Relaxed point defects in Bi4Te5S (Cm)

Each is one defect in a periodic cell, named by the atoms that it adds and removes. Nearby atoms may have rearranged, and its site needn't be the most stable one. Unless it was free, the lattice is the bulk crystal's, which may come from another functional.

One interstitial H atom (Bi20HS5Te25, charge -1), loosely relaxed in r2SCAN+rVV10:
51
Lattice="-0.8991 -8.6698 7.4359 -10.4331 6.5024 0.035 -9.534 -6.5024 -7.4009" pbc="T T T"
Te -14.166 -4.346 -6.673
Te -18.221 -2.203 -5.84
Te -11.662 -2.171 -5.076
Te -11.668 -6.482 -5.037
Bi -16.183 -4.341 -4.368
Bi -16.251 -0.094 -4.419
Bi -10.066 -0.048 -3.559
Bi -10.057 -8.642 -3.527
Bi -10.112 -4.343 -3.537
Te -14.593 -6.514 -2.908
Te -14.596 -2.194 -2.923
Te -14.624 2.115 -2.938
Te -8.105 -2.177 -2.16
Te -8.118 -6.476 -2.13
Te -18.544 -4.311 -2.115
S -11.737 -0.322 -1.434
S -11.769 4.644 -1.399
S -11.68 -8.648 -1.287
S -11.675 -4.346 -1.289
Bi -6.227 -4.352 -0.662
Bi -6.297 0.005 -0.682
Bi -16.675 -6.498 -0.631
Bi -16.653 -2.153 -0.613
H -13.107 2.089 -0.549
Bi -11.308 2.175 -0.179
Bi -10.447 -15.106 0.05
Bi -10.478 -10.8 0.022
Bi -10.432 -2.184 0.036
Bi -10.479 -6.491 0.056
Te -4.637 -2.155 0.748
Te -15.062 -8.684 0.765
Te -4.624 -6.501 0.782
Te -15.007 -4.34 0.768
Te -8.636 -8.687 1.548
Te -8.627 -12.971 1.588
Te -8.625 -4.385 1.591
Te -8.646 -0.012 1.554
Te -12.56 -6.487 2.43
Te -12.552 -2.124 2.381
Te -2.194 -4.286 2.546
Bi -6.702 -2.12 3.005
Bi -6.581 -10.856 3.051
Bi -6.706 -6.514 3.138
Bi -10.993 -4.299 3.901
Bi -10.966 0.014 3.898
Te -5.058 -8.668 4.517
Te -5.129 -4.341 4.549
Te -9.086 -6.505 5.309
Te -9.023 -2.145 5.3
S -2.121 -6.475 6.102
Bi -7.193 -4.35 6.78

One interstitial H atom (Bi20HS5Te25, atomic moments summing to 0.6 μB), loosely relaxed in r2SCAN+rVV10:
51
Lattice="-0.8991 -8.6698 7.4359 -10.4331 6.5024 0.035 -9.534 -6.5024 -7.4009" pbc="T T T"
Bi -9.517 -6.441 -7.344
Te -14.134 -4.339 -6.7
Te -18.147 -2.178 -5.815
Te -11.664 -2.18 -5.065
Te -11.683 -6.485 -5.029
Bi -16.102 -4.352 -4.355
Bi -16.102 0.01 -4.327
Bi -10.122 -8.673 -3.552
Bi -10.116 -0.009 -3.57
Bi -10.113 -4.344 -3.534
Te -14.572 -6.544 -2.885
Te -14.537 -2.188 -2.888
Te -14.586 2.175 -2.885
Te -8.095 -6.498 -2.214
Te -8.137 -2.137 -2.186
Te -18.548 -4.338 -2.146
S -11.667 -8.683 -1.327
S -11.691 -4.307 -1.322
S -11.672 0.048 -1.325
S -11.768 4.419 -0.925
Bi -16.776 -6.586 -0.698
Bi -6.311 0.037 -0.713
Bi -6.353 -4.318 -0.622
Bi -16.675 -2.194 -0.648
Bi -10.459 -10.808 0.01
Bi -10.429 -6.47 -0.019
Bi -10.48 -2.104 -0.003
Bi -10.434 2.233 0.09
Te -15.042 -8.708 0.728
Te -4.653 -6.477 0.696
Te -15.056 -4.38 0.713
Te -4.657 -2.164 0.737
Te -8.638 -8.666 1.541
Te -8.591 -12.965 1.598
Te -8.702 -4.335 1.571
Te -8.639 -0.015 1.577
Te -12.661 -6.76 2.116
Te -12.684 -1.954 2.254
Te -2.138 -4.317 2.361
Bi -6.574 -10.832 3.014
Bi -6.65 -6.475 3.038
Bi -6.624 -2.176 3.052
H -13.731 -4.558 3.867
Bi -11.883 -4.365 3.872
Bi -10.999 -0.001 3.908
Te -5.064 -8.622 4.501
Te -5.043 -4.351 4.504
Te -9.052 -6.463 5.249
Te -9.081 -2.227 5.252
S -2.134 -6.491 6.111
Bi -7.206 -4.374 6.73

One interstitial H atom (Bi40HS10Te50, charge +1), loosely relaxed in r2SCAN+rVV10:
101
Lattice="-1.7982 0 14.8718 10.4331 -10.8373 -0.035 10.4331 10.8373 -0.035" pbc="T T T"
Te 5.768 -4.349 0.715
Te 16.208 -2.169 0.672
Te 5.782 -0.004 0.72
Te 16.202 2.165 0.673
Te 5.767 4.344 0.713
Te 12.213 -8.662 1.505
Te 12.196 -4.327 1.5
Te 12.208 0.007 1.451
Te 12.199 4.341 1.501
Te 12.214 8.676 1.502
Te 8.367 -2.161 2.245
Te 18.788 0.019 2.243
Te 8.358 -6.493 2.283
Te 8.373 2.198 2.251
Te 8.363 6.526 2.282
Bi 14.202 -6.475 2.971
Bi 14.226 -2.162 2.987
Bi 3.792 0.009 3.024
Bi 14.222 2.175 2.991
Bi 14.197 6.49 2.965
Bi 9.985 0.004 3.602
Bi 9.875 -8.667 3.806
Bi 9.882 -4.339 3.801
Bi 9.886 4.356 3.808
Bi 9.874 8.687 3.803
Te 15.763 -4.332 4.47
Te 5.313 -2.183 4.501
Te 15.758 -0.003 4.469
Te 5.315 2.183 4.503
Te 15.76 4.329 4.466
Te 11.828 -6.501 5.194
Te 11.82 -2.163 5.188
Te 1.406 0.005 5.229
Te 11.815 2.17 5.194
Te 11.828 6.514 5.193
H 7.168 -0.079 5.783
S 8.307 -8.677 6.047
S 8.306 8.714 6.043
S 8.324 -4.381 6.066
S 8.491 0.004 6.071
S 8.322 4.421 6.071
Bi 13.686 -4.33 6.701
Bi 13.663 0.005 6.702
Bi 13.685 4.341 6.694
Bi 3.242 -2.161 6.753
Bi 3.239 2.174 6.754
Bi 9.481 -6.563 7.379
Bi 19.944 0.017 7.357
Bi 9.477 6.599 7.377
Bi 9.563 -2.375 7.473
Bi 9.56 2.419 7.491
Te 4.884 -4.344 8.141
Te 15.303 -2.168 8.101
Te 15.304 2.16 8.099
Te 4.882 4.334 8.144
Te 4.87 -0.004 8.151
Te 11.296 0.009 8.912
Te 11.329 -8.674 8.96
Te 11.314 -4.385 8.968
Te 11.311 4.4 8.965
Te 11.332 8.689 8.96
Te 7.453 -6.504 9.725
Te 7.466 -2.18 9.729
Te 17.896 0.018 9.685
Te 7.464 2.22 9.734
Te 7.452 6.544 9.724
Bi 13.322 -2.155 10.401
Bi 13.325 2.165 10.399
Bi 2.971 -4.284 10.497
Bi 2.894 0.007 10.477
Bi 2.962 4.302 10.496
Bi 8.989 0.009 11.221
Bi 8.974 -8.666 11.256
Bi 8.96 -4.352 11.273
Bi 8.962 4.38 11.276
Bi 8.979 8.689 11.252
Te 14.876 -4.324 11.911
Te 14.889 -0.003 11.878
Te 14.873 4.319 11.91
Te 4.475 -2.147 11.969
Te 4.47 2.145 11.972
Te 10.941 -6.506 12.632
Te 10.929 -2.161 12.613
Te 10.933 2.175 12.61
Te 10.944 6.517 12.627
Te 0.515 0.005 12.67
S 7.414 -8.661 13.487
S 7.393 -4.336 13.489
S 7.416 0.018 13.458
S 7.395 4.372 13.486
S 7.416 8.696 13.484
Bi 12.777 -4.324 14.138
Bi 12.83 0.008 14.098
Bi 12.775 4.338 14.135
Bi 2.353 -2.159 14.197
Bi 2.349 2.173 14.199
Bi 8.594 -6.501 14.817
Bi 8.578 -2.169 14.764
Bi 19.017 0.017 14.776
Bi 8.577 2.2 14.764
Bi 8.597 6.537 14.813

One Te vacancy (Bi20S5Te24), relaxed in r2SCAN+rVV10:
49
Lattice="-0.8991 -8.6698 7.4359 -10.4331 6.5024 0.035 -9.534 -6.5024 -7.4009" pbc="T T T"
Bi -9.507 -6.463 -7.347
Te -14.175 -4.387 -6.69
Te -18.196 -2.174 -5.829
Te -11.697 -6.512 -5.071
Te -11.721 -2.156 -5.069
Bi -16.164 0.068 -4.353
Bi -16.099 -4.332 -4.306
Bi -10.144 -4.347 -3.576
Bi -10.141 -8.678 -3.545
Bi -10.178 0.003 -3.524
Te -14.562 -6.538 -2.876
Te -14.57 -2.127 -2.883
Te -14.632 2.285 -2.919
Te -8.168 -6.486 -2.182
Te -8.171 -2.193 -2.214
Te -18.577 -4.325 -2.137
S -11.747 -8.679 -1.324
S -11.722 -4.322 -1.297
S -11.706 0.015 -1.297
S -11.669 4.327 -1.31
Bi -6.285 -4.351 -0.686
Bi -16.709 -2.158 -0.66
Bi -16.708 -6.499 -0.634
Bi -6.415 -0.01 -0.603
Bi -10.553 -10.807 -0.006
Bi -10.528 -6.463 0.013
Bi -10.494 -2.214 0.033
Bi -10.535 2.23 -0.012
Te -4.648 -2.185 0.707
Te -15.062 -8.668 0.757
Te -4.662 -6.541 0.753
Te -15.11 -4.293 0.811
Te -8.701 -8.669 1.53
Te -8.669 -12.98 1.561
Te -8.664 -4.379 1.561
Te -8.529 -0.019 1.557
Te -2.167 -4.335 2.349
Te -12.611 -6.472 2.371
Te -12.548 -2.148 2.394
Bi -6.635 -10.528 3.092
Bi -6.628 -6.839 3.096
Bi -6.573 -2.274 3.081
Bi -11.012 -4.346 3.88
Bi -11.048 0.019 3.947
Te -5.07 -4.514 4.495
Te -9.048 -6.507 5.27
Te -9.015 -2.158 5.268
S -2.183 -6.485 6.085
Bi -7.154 -4.356 6.752

One Te vacancy (Bi20S5Te24, charge -4), loosely relaxed in r2SCAN+rVV10:
49
Lattice="-0.8991 -8.6698 7.4359 -10.4331 6.5024 0.035 -9.534 -6.5024 -7.4009" pbc="T T T"
Te -14.173 -4.297 -6.631
Te -18.121 -2.162 -5.821
Te -11.592 -6.492 -4.997
Te -11.603 -2.133 -4.985
Bi -16.182 -4.335 -4.359
Bi -16.103 -0.01 -4.316
Bi -10.094 -8.783 -3.567
Bi -10.065 -4.354 -3.493
Bi -10.063 0.053 -3.478
Te -14.569 -6.505 -2.851
Te -14.558 -2.196 -2.866
Te -14.544 2.174 -2.857
Te -8.064 -2.124 -2.176
Te -8.067 -6.517 -2.124
Te -18.534 -4.393 -2.114
S -11.654 -8.73 -1.302
S -11.667 -4.404 -1.301
S -11.719 0.076 -1.28
S -11.735 4.399 -1.282
Bi -6.287 -4.282 -0.647
Bi -16.678 -2.26 -0.609
Bi -6.385 0.08 -0.616
Bi -16.588 -6.396 -0.53
Bi -10.479 -14.958 -0.004
Bi -10.481 -10.905 -0.007
Bi -10.451 -6.46 0.049
Bi -10.628 -2.038 0.139
Bi -10.535 2.308 0.085
Te -4.618 -6.466 0.735
Te -4.675 -2.098 0.728
Te -15.006 -8.651 0.793
Te -14.73 -4.111 0.928
Te -8.594 -13.029 1.603
Te -8.581 -8.654 1.616
Te -8.675 -4.318 1.574
Te -8.647 0.015 1.566
Te -12.523 -6.441 2.419
Te -2.036 -4.375 2.376
Bi -12.764 -1.938 2.388
Bi -6.551 -10.777 3.113
Bi -6.634 -6.484 3.067
Bi -6.653 -2.122 3.07
Bi -11.121 -4.091 3.888
Te -4.999 -8.598 4.53
Te -5.009 -4.302 4.495
Te -9.02 -6.411 5.272
Te -8.983 -2.029 5.301
S -2.188 -6.43 6.273
Bi -7.198 -4.232 6.707

One Te vacancy (Bi20S5Te24, charge -3, atomic moments summing to 0.6 μB), loosely relaxed in r2SCAN+rVV10:
49
Lattice="-0.8991 -8.6698 7.4359 -10.4331 6.5024 0.035 -9.534 -6.5024 -7.4009" pbc="T T T"
Te -14.181 -4.306 -6.629
Te -18.125 -2.159 -5.817
Te -11.609 -6.489 -4.992
Te -11.616 -2.121 -4.992
Bi -16.187 -4.312 -4.357
Bi -16.095 0.008 -4.328
Bi -10.109 -8.781 -3.569
Bi -10.075 -4.34 -3.516
Bi -10.063 0.044 -3.484
Te -14.56 -6.499 -2.87
Te -14.556 -2.179 -2.87
Te -14.544 2.181 -2.847
Te -8.07 -2.124 -2.175
Te -8.081 -6.501 -2.138
Te -18.519 -4.353 -2.092
S -11.654 -8.701 -1.296
S -11.658 -4.351 -1.292
S -11.711 0.08 -1.294
S -11.725 4.429 -1.264
Bi -16.662 -6.476 -0.622
Bi -6.292 -4.287 -0.647
Bi -16.687 -2.214 -0.623
Bi -6.409 0.069 -0.591
Bi -10.49 -14.961 0.012
Bi -10.492 -10.903 -0.007
Bi -10.426 -6.47 0.043
Bi -10.594 -2.081 0.075
Bi -10.528 2.279 0.101
Te -4.611 -6.441 0.744
Te -4.67 -2.102 0.724
Te -15.005 -8.654 0.783
Te -14.79 -4.148 0.89
Te -8.596 -12.999 1.606
Te -8.589 -8.637 1.607
Te -8.672 -4.308 1.579
Te -8.666 0.008 1.591
Bi -12.866 -2.057 2.296
Te -12.527 -6.44 2.434
Te -2.045 -4.394 2.382
Bi -6.569 -10.764 3.141
Bi -6.639 -6.478 3.07
Bi -6.621 -2.133 3.06
Bi -11.153 -4.153 3.888
Te -4.994 -4.308 4.499
Te -5.033 -8.607 4.552
Te -9.021 -6.408 5.28
Te -8.977 -2.029 5.299
S -2.192 -6.434 6.272
Bi -7.18 -4.256 6.713
